Relaxed structures from a DFT study of Os on W's site at the 1/2⟨111⟩ screw dislocation in W (Im-3m)

They can include metastable forms and reference structures, such as a clean host or a free molecule. Learned potentials proposed many of the starting structures, and made any amorphous part.

The defect in the dipole's cell (OsW692), relaxed in PBEsol with the first 510 atoms held:
693
Lattice="27.0911 -24.573 1.3645 27.0911 24.573 -1.3645 0 0 8.1959" pbc="T T T"
W 27.739 21.22 -1.048
W 14.846 12.286 -0.56
W 38.057 12.286 -0.622
W 18.725 10.058 -0.394
W 34.188 10.056 -0.444
W 18.725 14.513 -0.394
W 34.188 14.516 -0.444
W 18.73 5.598 -0.292
W 22.596 7.825 -0.271
W 30.321 7.82 -0.297
W 26.46 10.053 -0.285
W 22.595 12.285 -0.315
W 30.324 12.285 -0.341
W 26.46 14.517 -0.285
W 22.596 16.746 -0.27
W 30.321 16.75 -0.297
W 30.312 3.35 -0.165
W 26.457 5.587 -0.202
W 26.457 18.983 -0.201
W 30.312 21.222 -0.164
W 18.73 1.13 -0.056
W 9.648 3.382 -0.082
W 22.593 3.359 -0.137
W 44.512 5.593 -0.102
W 26.447 1.117 -0.048
W 26.448 23.455 -0.047
W 40.648 3.377 0.072
W 9.663 7.834 0.073
W 18.719 -3.354 0.215
W 34.16 -3.37 0.227
W 14.889 -1.138 0.218
W 38.027 -1.144 0.23
W 40.638 7.83 0.151
W 47.11 -3.366 0.29
W 13.558 5.616 0.33
W 13.552 10.061 0.293
W 4.501 -1.111 0.377
W 43.255 -1.134 0.372
W 50.966 -1.122 0.412
W 36.764 5.599 0.416
W 36.767 10.057 0.356
W 36.767 14.515 0.355
W 14.84 -5.6 0.491
W 8.349 1.134 0.536
W 47.103 1.11 0.531
W 17.436 7.83 0.506
W 32.897 7.823 0.546
W 17.432 12.285 0.46
W 32.9 12.285 0.502
W 32.897 16.749 0.546
W 38.052 -10.062 0.614
W 38.046 -5.617 0.577
W 21.306 10.056 0.584
W 29.036 10.053 0.603
W 25.172 12.285 0.616
W 21.306 14.514 0.584
W 29.035 14.518 0.603
W 13.577 1.143 0.677
W 36.715 1.137 0.689
W 17.444 3.369 0.681
W 32.885 3.353 0.693
W 21.307 5.595 0.679
W 29.031 5.586 0.688
W 25.172 7.822 0.658
W 25.172 16.748 0.659
W 21.307 18.976 0.68
W 29.031 18.985 0.689
W 10.966 -7.831 0.756
W 41.941 -7.835 0.835
W 10.956 -3.378 0.835
W 25.167 3.355 0.781
W 43.236 3.365 0.773
W 25.166 21.217 0.783
W 21.302 1.125 0.865
W 29.02 1.113 0.852
W 8.365 5.604 0.854
W 43.219 7.826 0.924
W 7.092 -5.594 1.009
W 41.956 -3.383 0.989
W 17.446 -1.116 1.026
W 25.157 -1.118 0.955
W 32.874 -1.131 0.963
W 45.821 -5.601 1.074
W 39.346 1.143 1.141
W 12.257 3.415 1.137
W 39.347 5.603 1.138
W 12.257 7.837 1.137
W 39.348 10.059 1.138
W 49.684 -3.36 1.23
W 7.067 -1.116 1.246
W 17.422 -5.593 1.263
W 36.739 -3.383 1.285
W 45.821 -1.131 1.311
W 16.141 10.059 1.327
W 35.477 12.286 1.317
W 16.141 14.512 1.328
W 36.754 -7.834 1.438
W 13.556 -3.378 1.437
W 3.211 1.126 1.408
W 49.675 1.114 1.422
W 16.149 5.603 1.419
W 35.477 7.826 1.351
W 35.476 16.746 1.351
W 13.547 -12.287 1.528
W 13.547 -7.831 1.515
W 35.459 3.365 1.501
W 20.017 7.828 1.501
W 23.884 10.054 1.53
W 31.611 10.053 1.461
W 20.015 12.285 1.454
W 27.748 12.285 1.518
W 23.884 14.516 1.531
W 31.611 14.518 1.461
W 20.017 16.743 1.502
W 10.935 1.141 1.594
W 41.98 1.137 1.584
W 7.069 3.37 1.591
W 45.81 3.354 1.582
W 23.882 5.591 1.617
W 31.605 5.588 1.551
W 27.747 7.82 1.56
W 27.747 16.75 1.561
W 23.882 18.98 1.618
W 31.605 18.983 1.552
W 40.643 -10.062 1.658
W 40.648 -5.617 1.696
W 16.163 1.133 1.737
W 31.592 1.111 1.744
W 20.019 3.365 1.655
W 27.739 3.351 1.683
W 27.739 21.22 1.684
W 9.673 -5.6 1.781
W 23.876 1.121 1.778
W 27.728 -23.452 1.859
W 44.527 -7.831 1.871
W 20.012 -1.111 1.896
W 27.729 -1.121 1.861
W 35.441 -1.134 1.903
W 10.956 5.617 1.943
W 41.931 5.599 1.859
W 41.928 10.058 1.919
W 44.535 -3.37 2.048
W 40.669 -1.142 2.046
W 5.793 -3.355 2.058
W 16.145 -3.365 2.138
W 9.624 -1.138 2.056
W 38.057 7.83 2.124
W 38.057 12.286 2.11
W 35.455 -5.603 2.22
W 1.929 -1.114 2.218
W 48.393 -1.127 2.232
W 38.048 3.378 2.202
W 14.85 7.834 2.201
W 14.846 12.286 2.172
W 16.128 -7.826 2.288
W 5.783 1.13 2.329
W 52.247 1.117 2.321
W 18.725 10.058 2.338
W 34.188 10.056 2.288
W 18.725 14.513 2.338
W 34.188 14.516 2.288
W 44.537 1.116 2.394
W 14.865 3.382 2.354
W 18.73 5.598 2.44
W 34.182 5.592 2.377
W 30.321 7.82 2.435
W 26.46 10.053 2.447
W 22.595 12.285 2.417
W 30.324 12.285 2.391
W 26.46 14.517 2.447
W 30.321 16.75 2.435
W 39.348 -12.287 2.501
W 12.256 -10.059 2.502
W 39.347 -7.838 2.502
W 12.257 -5.603 2.502
W 39.347 -3.416 2.502
W 12.258 -1.144 2.499
W 26.457 5.587 2.53
W 22.596 7.825 2.461
W 22.596 16.746 2.462
W 26.457 18.983 2.531
W 34.158 1.115 2.613
W 9.648 3.382 2.65
W 22.593 3.359 2.595
W 30.312 3.35 2.567
W 44.512 5.593 2.63
W 30.312 21.222 2.568
W 18.73 1.13 2.676
W 26.447 1.117 2.684
W 26.448 23.455 2.685
W 43.239 -5.604 2.786
W 22.584 -1.114 2.787
W 30.302 -1.126 2.774
W 40.648 3.377 2.804
W 9.663 7.834 2.805
W 8.368 -3.366 2.867
W 18.719 -3.354 2.947
W 40.638 7.83 2.883
W 34.16 -3.37 2.959
W 47.11 -3.366 3.022
W 14.889 -1.138 2.95
W 38.027 -1.144 2.962
W 13.552 10.061 3.025
W 4.501 -1.111 3.109
W 43.255 -1.134 3.104
W 50.966 -1.122 3.144
W 13.558 5.616 3.062
W 36.764 5.599 3.148
W 36.767 10.057 3.088
W 36.767 14.515 3.087
W 14.84 -5.6 3.223
W 17.436 7.83 3.238
W 17.432 12.285 3.192
W 32.9 12.285 3.234
W 38.052 -14.512 3.345
W 14.837 -10.058 3.283
W 38.052 -10.062 3.346
W 38.046 -5.617 3.309
W 8.349 1.134 3.268
W 47.103 1.11 3.263
W 32.897 7.823 3.278
W 21.306 10.056 3.316
W 29.036 10.053 3.335
W 25.172 12.285 3.348
W 21.306 14.514 3.316
W 29.035 14.518 3.335
W 32.897 16.749 3.278
W 13.577 1.143 3.409
W 36.715 1.138 3.421
W 17.444 3.369 3.413
W 32.885 3.353 3.425
W 21.307 5.595 3.411
W 29.031 5.586 3.42
W 25.172 7.822 3.39
W 25.172 16.748 3.391
W 21.307 18.976 3.412
W 29.031 18.985 3.421
W 10.966 -7.831 3.488
W 25.167 3.355 3.513
W 43.236 3.365 3.505
W 25.166 21.217 3.515
W 41.941 -7.835 3.567
W 10.956 -3.378 3.567
W 21.302 1.125 3.597
W 29.02 1.113 3.584
W 8.365 5.604 3.586
W 7.092 -5.594 3.741
W 41.956 -3.383 3.721
W 25.157 -1.118 3.687
W 32.874 -1.131 3.695
W 43.219 7.826 3.656
W 45.821 -5.601 3.806
W 17.446 -1.116 3.758
W 39.346 1.143 3.873
W 12.257 3.415 3.869
W 39.347 5.603 3.87
W 12.257 7.837 3.869
W 39.348 10.059 3.87
W 17.422 -5.593 3.995
W 36.739 -3.383 4.017
W 49.684 -3.36 3.962
W 7.067 -1.116 3.978
W 45.821 -1.131 4.042
W 35.477 12.286 4.049
W 3.211 1.126 4.14
W 35.477 7.826 4.083
W 16.141 10.059 4.059
W 16.141 14.512 4.06
W 35.476 16.746 4.083
W 13.547 -7.831 4.247
W 36.754 -7.834 4.17
W 13.556 -3.378 4.169
W 49.675 1.114 4.154
W 35.459 3.365 4.233
W 16.149 5.603 4.151
W 20.017 7.828 4.233
W 31.611 10.053 4.193
W 20.015 12.285 4.186
W 31.611 14.518 4.193
W 20.017 16.743 4.234
W 13.547 -12.287 4.26
W 10.935 1.141 4.326
W 41.98 1.137 4.316
W 7.069 3.37 4.323
W 45.811 3.354 4.314
W 23.882 5.591 4.349
W 31.605 5.588 4.283
W 27.747 7.82 4.292
W 23.884 10.054 4.262
W 27.748 12.285 4.25
W 23.884 14.516 4.263
W 27.747 16.75 4.293
W 31.605 18.983 4.283
W 40.643 -10.062 4.39
W 40.648 -5.617 4.428
W 20.019 3.365 4.387
W 27.739 3.351 4.415
W 23.882 18.98 4.35
W 27.739 21.22 4.416
W 9.673 -5.6 4.513
W 16.163 1.133 4.469
W 23.876 1.121 4.51
W 31.592 1.111 4.475
W 27.728 -23.452 4.591
W 44.527 -7.831 4.603
W 20.012 -1.111 4.628
W 27.729 -1.121 4.593
W 35.441 -1.134 4.635
W 41.931 5.599 4.591
W 10.956 5.617 4.675
W 41.928 10.058 4.651
W 5.793 -3.355 4.79
W 44.535 -3.37 4.78
W 9.624 -1.138 4.788
W 40.669 -1.142 4.778
W 38.057 12.286 4.842
W 16.145 -3.365 4.87
W 38.048 3.378 4.934
W 14.85 7.834 4.933
W 38.057 7.83 4.856
W 14.846 12.286 4.904
W 16.128 -7.827 5.02
W 35.455 -5.603 4.952
W 1.929 -1.114 4.95
W 48.393 -1.127 4.964
W 34.188 10.056 5.02
W 34.188 14.516 5.02
W 5.783 1.13 5.061
W 44.537 1.116 5.126
W 52.247 1.117 5.053
W 14.865 3.382 5.086
W 34.182 5.592 5.109
W 18.725 10.058 5.07
W 22.595 12.285 5.149
W 30.324 12.285 5.123
W 18.725 14.513 5.07
W 39.348 -12.287 5.233
W 12.256 -10.059 5.234
W 39.347 -7.838 5.234
W 12.257 -5.603 5.234
W 39.347 -3.416 5.234
W 12.258 -1.144 5.231
W 18.73 5.598 5.172
W 22.596 7.825 5.193
W 30.321 7.82 5.167
W 26.46 10.053 5.179
W 26.46 14.517 5.179
W 22.596 16.746 5.194
W 30.321 16.75 5.167
W 34.158 1.115 5.345
W 22.593 3.359 5.327
W 30.312 3.35 5.299
W 26.457 5.587 5.262
W 26.457 18.983 5.263
W 30.312 21.222 5.3
W 18.73 1.13 5.408
W 26.447 1.117 5.416
W 9.648 3.382 5.382
W 44.512 5.593 5.362
W 26.448 23.455 5.417
W 43.239 -5.604 5.518
W 22.584 -1.114 5.519
W 30.302 -1.126 5.506
W 40.648 3.377 5.536
W 9.663 7.834 5.537
W 8.368 -3.366 5.599
W 40.638 7.83 5.615
W 18.719 -3.354 5.679
W 34.16 -3.37 5.691
W 14.889 -1.138 5.682
W 38.027 -1.144 5.694
W 47.11 -3.366 5.754
W 4.501 -1.111 5.841
W 43.255 -1.134 5.836
W 13.558 5.616 5.794
W 13.552 10.061 5.757
W 36.767 10.057 5.819
W 36.767 14.515 5.819
W 50.966 -1.122 5.876
W 36.764 5.599 5.88
W 17.432 12.285 5.924
W 14.837 -10.058 6.015
W 14.84 -5.6 5.955
W 38.046 -5.617 6.041
W 8.349 1.134 6
W 47.103 1.11 5.995
W 17.436 7.83 5.97
W 32.897 7.823 6.01
W 21.306 10.056 6.048
W 32.9 12.285 5.966
W 21.306 14.514 6.048
W 32.897 16.749 6.01
W 38.052 -14.512 6.077
W 38.052 -10.062 6.078
W 13.577 1.143 6.141
W 17.444 3.369 6.145
W 21.307 5.595 6.143
W 25.172 7.822 6.122
W 29.036 10.053 6.067
W 25.172 12.285 6.08
W 29.035 14.518 6.067
W 25.172 16.748 6.123
W 21.307 18.976 6.144
W 10.966 -7.831 6.22
W 36.715 1.138 6.153
W 25.167 3.355 6.245
W 32.885 3.353 6.157
W 43.236 3.365 6.237
W 29.031 5.586 6.152
W 29.031 18.985 6.153
W 25.166 21.217 6.247
W 41.941 -7.835 6.299
W 10.956 -3.378 6.299
W 21.302 1.125 6.329
W 29.02 1.113 6.316
W 8.365 5.604 6.318
W 25.157 -1.118 6.419
W 32.874 -1.131 6.427
W 43.219 7.826 6.388
W 7.092 -5.594 6.473
W 45.821 -5.601 6.538
W 41.956 -3.383 6.453
W 17.446 -1.116 6.49
W 39.346 1.143 6.604
W 12.257 3.415 6.601
W 39.347 5.603 6.602
W 12.257 7.837 6.601
W 39.348 10.059 6.602
W 17.422 -5.593 6.727
W 36.739 -3.383 6.749
W 49.684 -3.36 6.693
W 7.067 -1.116 6.71
W 45.821 -1.131 6.774
W 35.477 7.826 6.815
W 16.141 10.059 6.791
W 35.477 12.286 6.781
W 16.141 14.512 6.792
W 35.476 16.746 6.815
W 36.754 -7.834 6.902
W 13.556 -3.378 6.901
W 3.211 1.126 6.872
W 49.675 1.114 6.886
W 16.149 5.603 6.883
W 31.611 10.053 6.925
W 20.015 12.285 6.918
W 31.611 14.518 6.926
W 13.547 -12.287 6.992
W 13.547 -7.831 6.979
W 41.98 1.137 7.048
W 35.459 3.365 6.965
W 45.81 3.354 7.046
W 31.605 5.588 7.015
W 20.017 7.828 6.965
W 27.747 7.82 7.024
W 23.884 10.054 6.994
W 27.748 12.285 6.982
W 23.884 14.516 6.995
W 20.017 16.743 6.966
W 27.747 16.75 7.025
W 31.605 18.983 7.016
W 40.643 -10.062 7.122
W 10.935 1.141 7.058
W 7.069 3.37 7.055
W 20.019 3.365 7.119
W 27.739 3.351 7.147
W 23.882 5.591 7.081
W 23.882 18.98 7.082
W 9.673 -5.6 7.245
W 40.648 -5.617 7.16
W 16.163 1.133 7.201
W 23.876 1.121 7.242
W 31.592 1.111 7.208
W 27.728 -23.452 7.323
W 44.527 -7.831 7.335
W 27.729 -1.121 7.325
W 41.931 5.599 7.323
W 20.012 -1.111 7.36
W 35.441 -1.134 7.367
W 10.956 5.617 7.407
W 41.928 10.058 7.383
W 5.793 -3.355 7.522
W 44.535 -3.37 7.512
W 9.624 -1.138 7.52
W 40.669 -1.142 7.51
W 16.145 -3.365 7.602
W 38.057 7.83 7.588
W 35.455 -5.603 7.684
W 1.929 -1.114 7.682
W 48.393 -1.127 7.696
W 38.048 3.378 7.666
W 14.85 7.834 7.665
W 16.128 -7.827 7.752
W 5.783 1.13 7.793
W 52.247 1.117 7.785
W 14.865 3.382 7.819
W 34.182 5.592 7.841
W 44.537 1.116 7.858
W 39.348 -12.287 7.966
W 12.256 -10.059 7.966
W 39.347 -7.838 7.966
W 12.257 -5.603 7.966
W 39.347 -3.416 7.966
W 12.258 -1.144 7.963
W 34.158 1.115 8.077
W 43.239 -5.604 8.25
W 30.302 -1.126 8.238
W 8.368 -3.366 8.331
W 22.584 -1.114 8.251
W 14.837 -10.058 8.748
W 38.052 -14.512 8.809
W 4.493 3.366 0.618
W 47.091 5.59 0.723
W 29.011 -3.36 1.044
W 25.148 -18.982 1.108
W 25.148 -5.59 1.109
W 21.292 -3.352 1.072
W 32.874 -18.973 1.198
W 21.285 -16.749 1.204
W 29.01 -16.749 1.175
W 25.152 -14.502 1.204
W 21.278 -12.286 1.247
W 28.991 -12.286 1.235
W 25.153 -10.069 1.204
W 21.285 -7.823 1.205
W 29.01 -7.823 1.176
W 32.874 -5.599 1.199
W 32.877 -14.513 1.302
W 32.877 -10.059 1.302
W 17.416 -14.516 1.35
W 17.417 -10.057 1.35
W 36.758 -12.287 1.467
W 23.866 -21.219 1.955
W 27.721 -18.979 2.021
W 27.721 -5.593 2.022
W 23.866 -3.353 1.956
W 31.584 -3.366 1.984
W 23.859 -16.748 2.08
W 31.586 -16.743 2.137
W 27.724 -14.524 2.105
W 23.85 -12.286 2.118
W 27.723 -10.048 2.106
W 23.859 -7.824 2.081
W 31.586 -7.829 2.138
W 20 -5.59 2.088
W 19.995 -14.518 2.178
W 31.587 -12.286 2.187
W 19.995 -10.054 2.178
W 35.463 -14.513 2.311
W 16.128 -12.286 2.321
W 35.463 -10.06 2.312
W 48.384 3.352 2.439
W 26.437 -21.217 2.856
W 26.438 -3.355 2.858
W 22.573 -18.985 2.951
W 30.297 -18.976 2.959
W 26.433 -16.743 2.979
W 22.574 -14.515 3.036
Os 26.436 -12.286 3.023
W 22.574 -10.056 3.036
W 26.433 -7.828 2.98
W 22.574 -5.587 2.951
W 30.297 -5.596 2.959
W 18.707 -16.75 3.093
W 34.168 -16.742 3.133
W 30.293 -14.512 3.055
W 18.705 -12.286 3.137
W 30.293 -10.059 3.055
W 18.707 -7.824 3.093
W 34.168 -7.831 3.134
W 34.172 -12.286 3.18
W 4.494 3.366 3.35
W 47.091 5.589 3.456
W 29.01 -21.212 3.774
W 25.148 -18.982 3.84
W 25.148 -5.589 3.841
W 21.293 -3.352 3.804
W 29.01 -3.36 3.776
W 32.873 -18.972 3.93
W 21.284 -16.75 3.936
W 29.007 -16.744 3.908
W 25.14 -14.523 3.926
W 25.14 -10.048 3.927
W 21.284 -7.822 3.936
W 29.007 -7.828 3.909
W 32.873 -5.6 3.931
W 32.878 -14.513 4.033
W 21.283 -12.286 3.978
W 29.018 -12.285 3.958
W 32.878 -10.059 4.034
W 17.417 -14.516 4.082
W 17.418 -10.056 4.082
W 36.757 -12.287 4.199
W 23.865 -21.22 4.687
W 23.865 -3.352 4.688
W 31.585 -3.366 4.716
W 27.721 -18.978 4.752
W 23.856 -16.753 4.812
W 27.711 -14.501 4.828
W 23.874 -12.286 4.84
W 27.711 -10.07 4.828
W 23.856 -7.819 4.813
W 19.999 -5.589 4.82
W 27.721 -5.594 4.753
W 31.585 -16.742 4.869
W 19.995 -14.518 4.909
W 31.593 -12.286 4.92
W 19.996 -10.055 4.91
W 31.585 -7.83 4.87
W 35.463 -14.513 5.044
W 35.464 -10.06 5.044
W 16.128 -12.286 5.054
W 48.384 3.352 5.171
W 26.437 -21.216 5.588
W 26.438 -3.356 5.59
W 22.575 -18.983 5.683
W 30.296 -18.975 5.691
W 26.432 -16.745 5.711
W 26.432 -7.826 5.712
W 22.575 -5.59 5.684
W 30.296 -5.597 5.691
W 18.708 -16.749 5.825
W 22.572 -14.517 5.767
W 30.295 -14.513 5.786
W 26.433 -12.286 5.759
W 22.572 -10.055 5.767
W 30.295 -10.059 5.786
W 18.708 -7.824 5.825
W 34.168 -16.742 5.865
W 18.706 -12.286 5.869
W 34.169 -12.286 5.912
W 34.168 -7.831 5.865
W 4.494 3.366 6.082
W 47.091 5.59 6.187
W 29.01 -21.212 6.507
W 21.292 -3.352 6.536
W 29.01 -3.361 6.508
W 25.148 -18.983 6.572
W 29.004 -16.739 6.636
W 29.004 -7.833 6.637
W 25.148 -5.589 6.574
W 32.873 -18.971 6.662
W 21.284 -16.75 6.669
W 25.146 -14.513 6.653
W 21.289 -12.286 6.707
W 29.006 -12.286 6.684
W 25.146 -10.058 6.654
W 21.284 -7.822 6.669
W 32.873 -5.6 6.664
W 17.418 -14.516 6.815
W 32.878 -14.514 6.766
W 17.418 -10.057 6.815
W 32.878 -10.059 6.767
W 36.757 -12.287 6.931
W 23.866 -21.219 7.419
W 23.866 -3.353 7.42
W 31.585 -3.366 7.448
W 27.721 -18.98 7.484
W 23.862 -16.744 7.547
W 23.862 -7.828 7.548
W 27.722 -5.592 7.485
W 31.586 -16.743 7.6
W 19.994 -14.518 7.641
W 27.718 -14.513 7.574
W 23.861 -12.286 7.587
W 19.995 -10.054 7.641
W 27.718 -10.058 7.575
W 31.586 -7.829 7.601
W 20 -5.59 7.552
W 31.581 -12.286 7.654
W 35.462 -14.513 7.775
W 16.128 -12.286 7.786
W 35.462 -10.06 7.776
W 48.383 3.351 7.903
W 26.438 -21.216 8.321
W 26.438 -3.356 8.322
W 22.574 -18.984 8.415
W 30.295 -18.973 8.422
W 26.433 -16.745 8.445
W 26.433 -7.826 8.445
W 22.574 -5.588 8.416
W 30.295 -5.599 8.423
W 22.572 -14.516 8.501
W 30.295 -14.514 8.52
W 26.433 -12.285 8.483
W 22.572 -10.055 8.501
W 30.295 -10.058 8.52
W 18.708 -16.749 8.557
W 34.168 -16.742 8.597
W 18.708 -12.286 8.6
W 34.171 -12.286 8.644
W 18.708 -7.824 8.557
W 34.167 -7.831 8.598
W 29.011 -21.213 9.238

The defect in the perfect supercell (OsW215), relaxed in PBEsol with the first 36 atoms held:
216
Lattice="20.6059 0 -0.9107 11.5908 20.0759 0 0 0 8.1959" pbc="T T T"
W 7.727 8.923 0
W 11.591 11.153 0
W 23.182 13.384 0
W 19.318 15.615 0
W 10.303 8.923 0.911
W 6.439 11.153 0.911
W 18.03 13.384 0.911
W 21.894 15.615 0.911
W 9.015 6.692 1.821
W 9.015 11.153 1.821
W 20.606 13.384 1.821
W 20.606 17.845 1.821
W 7.727 8.923 2.732
W 11.591 11.153 2.732
W 23.182 13.384 2.732
W 19.318 15.615 2.732
W 10.303 8.923 3.643
W 6.439 11.153 3.643
W 18.03 13.384 3.643
W 21.894 15.615 3.643
W 9.015 6.692 4.553
W 9.015 11.153 4.553
W 20.606 13.384 4.553
W 20.606 17.845 4.553
W 7.727 8.923 5.464
W 11.591 11.153 5.464
W 23.182 13.384 5.464
W 19.318 15.615 5.464
W 10.303 8.923 6.375
W 6.439 11.153 6.375
W 18.03 13.384 6.375
W 21.894 15.615 6.375
W 9.015 6.692 7.285
W 9.015 11.153 7.285
W 20.606 13.384 7.285
W 20.606 17.845 7.285
W 7.727 0 0
W 15.459 0.003 -0.001
W 3.861 2.231 0.001
W 11.591 2.231 0
Os 19.318 2.231 -0.001
W 7.727 4.461 0
W 15.46 4.459 0
W 23.177 4.459 0
W 3.863 6.691 0
W 11.591 6.692 0
W 19.318 6.687 0
W 15.455 8.922 0
W 23.181 8.922 -0.001
W 19.318 11.153 0
W 7.728 13.385 0
W 15.454 13.385 0
W 11.59 15.615 0
W 27.046 15.615 0
W 15.454 17.847 0
W 23.182 17.846 0
W 30.909 17.851 0
W 2.571 0.003 0.911
W 10.304 0 0.91
W 6.439 2.231 0.911
W 14.169 2.231 0.909
W 10.304 4.461 0.91
W 18.026 4.468 0.914
W 6.439 6.692 0.91
W 14.168 6.691 0.911
W 21.892 6.69 0.909
W 18.03 8.922 0.911
W 14.167 11.153 0.911
W 21.893 11.153 0.911
W 10.303 13.384 0.911
W 25.758 13.385 0.91
W 14.166 15.615 0.91
W 18.03 17.846 0.91
W 25.758 17.847 0.911
W 29.618 20.072 0.913
W 5.151 0 1.821
W 12.881 0.001 1.821
W 20.597 0.016 1.808
W 1.294 2.232 1.823
W 9.015 2.231 1.821
W 16.76 2.232 1.809
W 20.598 4.448 1.81
W 5.151 4.461 1.821
W 12.881 4.461 1.821
W 16.741 6.694 1.823
W 5.151 8.922 1.821
W 12.879 8.923 1.822
W 20.605 8.92 1.821
W 16.742 11.153 1.822
W 24.469 11.153 1.822
W 12.879 13.385 1.821
W 9.016 15.616 1.821
W 16.741 15.616 1.821
W 24.47 15.615 1.822
W 12.877 17.848 1.819
W 28.332 17.843 1.823
W 7.727 0 2.732
W 15.458 0.002 2.731
W 3.866 2.231 2.734
W 11.592 2.231 2.732
W 19.318 2.231 2.736
W 7.727 4.461 2.732
W 15.458 4.46 2.731
W 3.862 6.69 2.731
W 11.592 6.691 2.732
W 19.318 6.689 2.731
W 15.456 8.92 2.734
W 23.181 8.922 2.732
W 19.318 11.153 2.732
W 7.727 13.384 2.733
W 15.454 13.384 2.732
W 11.59 15.617 2.731
W 27.047 15.618 2.733
W 15.453 17.847 2.731
W 23.183 17.846 2.732
W 30.909 17.849 2.731
W 2.573 0.002 3.641
W 10.304 0 3.643
W 18.033 0.005 3.64
W 6.437 2.231 3.643
W 14.174 2.231 3.638
W 21.89 2.231 3.64
W 2.573 4.46 3.641
W 10.304 4.461 3.643
W 18.032 4.458 3.64
W 6.439 6.691 3.642
W 14.167 6.692 3.644
W 21.89 6.685 3.638
W 18.03 8.922 3.643
W 14.167 11.152 3.643
W 21.893 11.152 3.643
W 10.303 13.385 3.643
W 25.758 13.385 3.643
W 14.166 15.616 3.642
W 18.03 17.846 3.642
W 25.758 17.846 3.644
W 12.875 17.852 4.548
W 5.15 0 4.554
W 12.88 0 4.552
W 20.604 0.004 4.555
W 9.015 2.231 4.553
W 16.747 2.231 4.555
W 5.15 4.461 4.554
W 12.88 4.461 4.552
W 20.603 4.457 4.555
W 16.746 6.685 4.559
W 5.151 8.921 4.553
W 12.88 8.921 4.553
W 20.605 8.922 4.552
W 16.743 11.152 4.554
W 24.469 11.152 4.554
W 12.878 13.385 4.553
W 9.016 15.615 4.554
W 16.741 15.616 4.554
W 24.471 15.616 4.553
W 28.337 17.852 4.557
W 7.726 0 5.464
W 15.457 0.002 5.465
W 3.856 2.231 5.468
W 11.594 2.231 5.463
W 19.318 2.232 5.46
W 7.726 4.461 5.464
W 15.457 4.46 5.465
W 23.179 4.46 5.465
W 3.863 6.691 5.463
W 11.591 6.691 5.464
W 19.318 6.688 5.465
W 15.455 8.922 5.465
W 23.18 8.92 5.463
W 19.318 11.152 5.464
W 7.728 13.385 5.464
W 15.454 13.385 5.464
W 11.59 15.616 5.463
W 27.046 15.616 5.464
W 15.454 17.846 5.463
W 23.183 17.846 5.464
W 2.572 0.002 6.375
W 10.303 0 6.374
W 18.039 0.014 6.385
W 6.438 2.231 6.374
W 14.164 2.231 6.372
W 21.877 2.23 6.386
W 18.039 4.446 6.387
W 10.303 4.461 6.374
W 6.438 6.691 6.375
W 14.168 6.69 6.375
W 21.895 6.694 6.372
W 18.031 8.921 6.375
W 14.167 11.153 6.374
W 21.894 11.153 6.374
W 10.303 13.385 6.375
W 25.758 13.385 6.374
W 14.165 15.617 6.373
W 10.304 17.849 6.375
W 18.029 17.846 6.375
W 25.759 17.847 6.375
W 5.149 0.001 7.285
W 12.88 0 7.285
W 9.016 2.231 7.285
W 16.736 2.23 7.283
W 5.15 4.461 7.286
W 12.88 4.461 7.285
W 20.609 4.467 7.282
W 16.744 6.69 7.287
W 5.151 8.923 7.285
W 12.88 8.922 7.286
W 20.605 8.922 7.285
W 16.742 11.153 7.285
W 24.469 11.152 7.286
W 12.879 13.384 7.285
W 9.016 15.617 7.286
W 16.742 15.615 7.285
W 24.47 15.616 7.285
W 12.88 17.843 7.283
W 28.335 17.848 7.287
W 11.594 20.07 8.193
